Relaxed surfaces of Sr2AlO3F (P4/nmm)

Miller indices refer to the conventional cell with roughly a = 3.7 Å, c = 12.9 Å. A slab's termination, or an adsorbate's site, needn't be the most stable one. Unless it was free, the lattice is the bulk crystal's, which may come from another functional.

A (001) slab (2 Al, 2 F, 6 O and 4 Sr atoms), relaxed in r2SCAN+rVV10:
14
Lattice="3.7129 0 0 0 3.7129 0 0 0 26.7426" pbc="T T F"
F 0.928 0.928 7.781
Sr 2.785 2.785 8.431
O 2.785 0.928 10.064
O 0.928 2.785 10.064
Al 0.928 0.928 10.387
Sr 2.785 2.785 12.037
O 0.928 0.928 12.208
O 2.785 2.785 14.535
Sr 0.928 0.928 14.705
Al 2.785 2.785 16.356
O 2.785 0.928 16.679
O 0.928 2.785 16.679
Sr 0.928 0.928 18.311
F 2.785 2.785 18.962

A (001) slab (4 Al, 4 F, 12 O and 8 Sr atoms), relaxed in r2SCAN+rVV10 with the first 14 atoms held:
28
Lattice="3.7129 0 0 0 3.7129 0 0 0 39.8924" pbc="T T F"
O 2.785 2.785 14.531
Sr 0.928 0.928 14.71
Al 2.785 2.785 16.346
O 2.785 0.928 16.683
O 0.928 2.785 16.683
Sr 0.928 0.928 18.329
F 2.785 2.785 19.043
F 0.928 0.928 20.85
Sr 2.785 2.785 21.563
O 2.785 0.928 23.21
O 0.928 2.785 23.21
Al 0.928 0.928 23.547
Sr 2.785 2.785 25.182
O 0.928 0.928 25.361
F 0.928 0.928 7.781
Sr 2.785 2.785 8.431
O 2.785 0.928 10.064
O 0.928 2.785 10.064
Al 0.928 0.928 10.387
Sr 2.785 2.785 12.037
O 0.928 0.928 12.208
O 2.785 2.785 27.685
Sr 0.928 0.928 27.855
Al 2.785 2.785 29.505
O 2.785 0.928 29.829
O 0.928 2.785 29.829
Sr 0.928 0.928 31.461
F 2.785 2.785 32.111
